Relaxed surfaces of Zr4AlC2 (P63/mmc)

Miller indices refer to the conventional cell with roughly a = 3.3 Å, c = 24.8 Å. A slab's termination, or an adsorbate's site, needn't be the most stable one. Unless it was free, the lattice is the bulk crystal's, which may come from another functional.

A (0001) slab (2 Al, 4 C and 8 Zr atoms), relaxed in r2SCAN:
14
Lattice="3.3265 0 0 -1.6633 2.8809 0 0 0 37.4892" pbc="T T F"
Zr 1.663 0.96 7.514
C 0 1.921 8.749
Zr 0 0 10.029
Al 1.663 0.96 12.4
Zr 0 0 14.786
C 0 1.921 16.039
Zr 1.663 0.96 17.303
Zr 0 1.921 20.186
C 1.663 0.96 21.45
Zr 0 0 22.703
Al 0 1.921 25.089
Zr 0 0 27.461
C 1.663 0.96 28.74
Zr 0 1.921 29.976

A (10-11) slab (8 Al, 16 C and 32 Zr atoms), relaxed in r2SCAN with the first 30 atoms held:
56
Lattice="3.3265 0 0 1.6633 25.5364 0 0 0 29.7894" pbc="T T F"
C 1.663 14.536 11.86
C 3.327 9.05 12.204
Zr 1.663 2.961 12.479
Zr 3.327 13.172 12.672
C 1.663 21.764 12.681
Zr 1.663 7.695 13.017
Zr 3.327 0.35 13.149
Al 3.327 18.042 13.225
Al 3.327 5.22 13.702
Zr 3.327 22.912 13.778
Zr 1.663 15.567 13.91
C 1.663 1.497 14.246
Zr 3.327 10.09 14.255
Zr 1.663 20.3 14.448
C 3.327 14.211 14.723
C 1.663 8.725 15.066
Zr 3.327 2.636 15.342
Zr 1.663 12.847 15.534
C 3.327 21.439 15.544
Zr 3.327 7.37 15.879
Zr 1.663 0.025 16.012
Al 1.663 17.717 16.087
Al 1.663 4.895 16.564
Zr 1.663 22.587 16.64
Zr 3.327 15.242 16.773
C 3.327 1.172 17.108
Zr 1.663 9.765 17.117
Zr 3.327 19.975 17.31
C 1.663 13.886 17.585
C 3.327 8.4 17.929
Zr 1.663 16.194 8.374
Al 3.327 18.509 8.763
Zr 1.663 20.853 8.88
C 3.327 14.779 8.984
C 3.327 22.086 9.772
Zr 1.663 13.492 9.855
Zr 1.663 0.732 10.436
Al 1.663 18.308 10.865
Zr 1.663 23.205 10.865
Zr 3.327 15.924 11.058
C 3.327 1.898 11.314
Zr 1.663 10.448 11.595
Zr 3.327 20.582 11.603
Zr 1.663 2.354 18.186
Zr 3.327 12.488 18.194
C 1.663 21.039 18.475
Zr 1.663 7.012 18.732
Al 3.327 4.628 18.924
Zr 1.663 25.268 18.924
Zr 3.327 22.204 19.353
Zr 3.327 9.444 19.935
C 1.663 0.851 20.017
C 1.663 8.158 20.805
Zr 3.327 2.083 20.91
Al 1.663 4.428 21.027
Zr 3.327 6.742 21.415
